Cubic Pt6AuSb from first principles

This crystal was modelled from Pt6CuSb (Fm-3m; itself a constructed crystal) by replacing Cu by Au.

Our DFT code relaxed the cell in r2SCAN, with our DFT code's soft PAW datasets, plane waves to 500 eV, Gaussian smearing of 0.1 eV. A copy was also relaxed with the hybrid HSE06 (our DFT code), PBEsol (our DFT code) and the machine-learned potential PET-OMat-S.

Computing times, on virtual CPUs of a shared AMD EPYC server
Method | k-points | One run
r2SCAN (our DFT code) | 9×9×9 | 42 s on 1 CPU
r2SCAN (VASP) | 9×9×9 | not given
PBEsol (our DFT code) | 9×9×9 | 28 s on 1 CPU
r2SCAN+D3(BJ) (our DFT code) | 9×9×9 | 25 s on 1 CPU
HSE06 (our DFT code) | 7×7×7 | 31 s on 8 CPUs
PET-OMat-S | n/a | under 1 s on 1 CPU
One run is the wall time to compute the 8-atom cell from scratch, at fixed geometry with those k-points, plus any analysis of its bands, orbitals and charges, which differs between methods.

HSE06 tends to make a metal's bands too wide and its moments too large, so a GGA is often nearer to measurement. The density of states is a broadened average over interpolated bands, and can be 20% or more from the value at the Fermi level itself.

Formation energy (eV/atom): r2SCAN gives −0.081, HSE06 gives −0.174, PBEsol gives −0.087, PET-OMat-S gives −0.102
Volume per atom (Å³): r2SCAN gives 16.17, HSE06 gives 16.01, PBEsol gives 15.89, PET-OMat-S gives 16.49
Bulk modulus (GPa): HSE06 gives 229, PBEsol gives 239, PET-OMat-S gives 195
Density of states at E_F (states/eV per atom): r2SCAN gives 0.81, HSE06 gives 0.59, PBEsol gives 0.85
Shear modulus (GPa): PBEsol gives 44, PET-OMat-S gives 26
Debye temperature from elasticity (K): PBEsol gives 202, PET-OMat-S gives 158
Highest phonon at Γ (cm⁻¹): r2SCAN gives 177, PBEsol gives 182, PET-OMat-S gives 172

It has no band gap in r2SCAN, and the states at the Fermi level are mainly Pt d. It has none in HSE06 either.

At 0 K, r2SCAN finds a vibration that is very soft or unstable, though PBEsol finds no imaginary vibration at the zone centre.

The crystal is cubic, Fm-3m (No. 225), with a = 8.028 Å. Its sites are Au 4a (0, 0, 0); Sb 4b (0, 0, 1/2); Pt 24d (0, 1/4, 1/4).